Relaxed structures: I41/amd BaCu2O2(001) on P4/nmm ThOS(001)

1 cell of BaCu2O2(001) on 2 of ThOS(001), with [010] along [110]; the film is strained by −1.5% and −1.5% in the plane and +1.4% along its normal. The learned potential PET-MAD placed the film on the substrate, for up to three pairs of terminations. DFT then relaxed up to 6 Å on each side of the interface, with the rest of the substrate held and the rest of the film rigid, and the same atoms of each slab alone.

The interface (8 Ba, 16 Cu, 32 O, 16 S and 16 Th atoms), relaxed in r2SCAN+rVV10:
88
Lattice="3.9669 3.9669 0 -3.9669 3.9669 0 0 0 60.48" pbc="T T F"
S -1.99 3.97 7.279
S 1.977 3.97 7.279
Th -0.001 1.981 8.408
Th -0.001 5.948 8.408
O -1.981 1.984 9.739
O -3.965 3.967 9.738
O 0.002 3.967 9.738
O -1.981 5.951 9.739
Th -1.983 3.969 11.08
Th 1.984 3.969 11.08
S 0 1.983 12.166
S 0 5.95 12.166
S -1.983 3.967 14.043
S 1.983 3.967 14.043
Th 0 1.983 15.13
Th 0 5.95 15.13
O 0 0 16.481
O -1.983 1.983 16.481
O 1.983 1.983 16.481
O 0 3.967 16.481
Th -1.983 3.967 17.832
Th 1.983 3.967 17.832
S 0 1.983 18.919
S 0 5.95 18.919
S -1.983 3.967 20.796
S 1.983 3.967 20.796
Th 0 1.983 21.883
Th 0 5.95 21.883
O 0 0 23.234
O -1.983 1.983 23.234
O 1.983 1.983 23.234
O 0 3.967 23.234
Th -1.983 3.967 24.585
Th 1.983 3.967 24.585
S 0 1.983 25.672
S 0 5.95 25.672
S -1.983 3.967 27.549
S 1.983 3.967 27.549
Th 0 1.983 28.635
Th 0.004 5.955 28.599
O 0.005 3.985 29.976
O -1.965 5.955 29.976
O 1.962 5.951 29.989
O 0.001 7.913 29.989
Th -1.961 3.989 31.35
Th 1.988 3.972 31.285
S 0.007 1.991 32.306
S 0.017 5.968 32.547
Cu -0.917 5.037 34.257
O -2.01 3.945 35.157
Ba -0.252 1.739 35.28
O 1.775 3.766 35.314
Cu 2.763 2.769 36.469
Cu 0.778 4.754 36.469
O -0.183 5.775 37.643
Ba -2.182 3.775 37.714
O -0.182 1.809 37.884
Cu 0.81 2.801 39.038
Cu 2.798 4.789 39.049
O 1.801 3.791 40.197
Ba -0.183 5.777 40.29
O -2.165 3.793 40.385
Cu 0.811 0.818 41.561
Cu -1.173 2.802 41.563
O -0.181 1.81 42.739
Ba 1.799 3.794 42.833
O -0.186 5.779 42.926
Cu -1.176 4.784 44.104
Cu 0.808 6.769 44.103
O -2.166 3.791 45.282
Ba -0.183 1.81 45.375
O 1.802 3.793 45.47
Cu 2.794 2.802 46.648
Cu 0.811 4.785 46.647
O -0.181 5.777 47.824
Ba -2.168 3.794 47.918
O -0.186 1.812 48.011
Cu 0.789 2.787 49.248
Cu 2.803 4.799 49.234
O 1.803 3.796 50.418
O -2.107 3.859 50.425
Ba -0.18 5.786 50.493
Cu 0.781 0.898 51.509
Cu -1.101 2.783 51.512
O -0.169 1.831 52.738
Cu -2.867 3.098 53.095
O -0.173 5.785 53.123
Ba 1.737 3.732 53.184

The strained slab of I41/amd BaCu2O2(001) alone (8 Ba, 16 Cu and 16 O atoms), relaxed in r2SCAN+rVV10:
40
Lattice="3.9669 3.9669 0 -3.9669 3.9669 0 0 0 32" pbc="T T F"
Ba -0.227 1.747 6.944
O -2.222 3.895 6.962
Cu -0.863 5.053 7
O 1.813 3.823 7.365
Cu 2.774 2.875 8.575
Cu 0.882 4.777 8.583
Ba -2.165 3.808 9.625
O -0.183 1.827 9.693
O -0.126 5.84 9.672
Cu 0.82 2.827 10.876
Cu 2.779 4.787 10.872
O 1.802 3.805 12.095
Ba -0.182 5.79 12.188
O -2.164 3.807 12.283
Cu 0.812 0.832 13.46
Cu -1.172 2.816 13.461
O -0.18 1.824 14.637
Ba 1.8 3.808 14.731
O -0.185 5.793 14.824
Cu -1.174 4.798 16.002
Cu 0.809 6.783 16.001
O -2.165 3.805 17.18
Ba -0.182 1.824 17.274
O 1.803 3.807 17.368
Cu 2.795 2.816 18.546
Cu 0.812 4.799 18.545
O -0.18 5.791 19.722
Ba -2.167 3.808 19.817
O -0.185 1.826 19.91
Cu 0.79 2.801 21.146
Cu 2.804 4.813 21.133
O 1.804 3.81 22.317
O -2.105 3.873 22.324
Ba -0.179 5.8 22.391
Cu 0.782 0.912 23.408
Cu -1.1 2.796 23.41
O -0.168 1.845 24.637
Cu -2.866 3.112 24.993
O -0.172 5.799 25.021
Ba 1.738 3.746 25.082
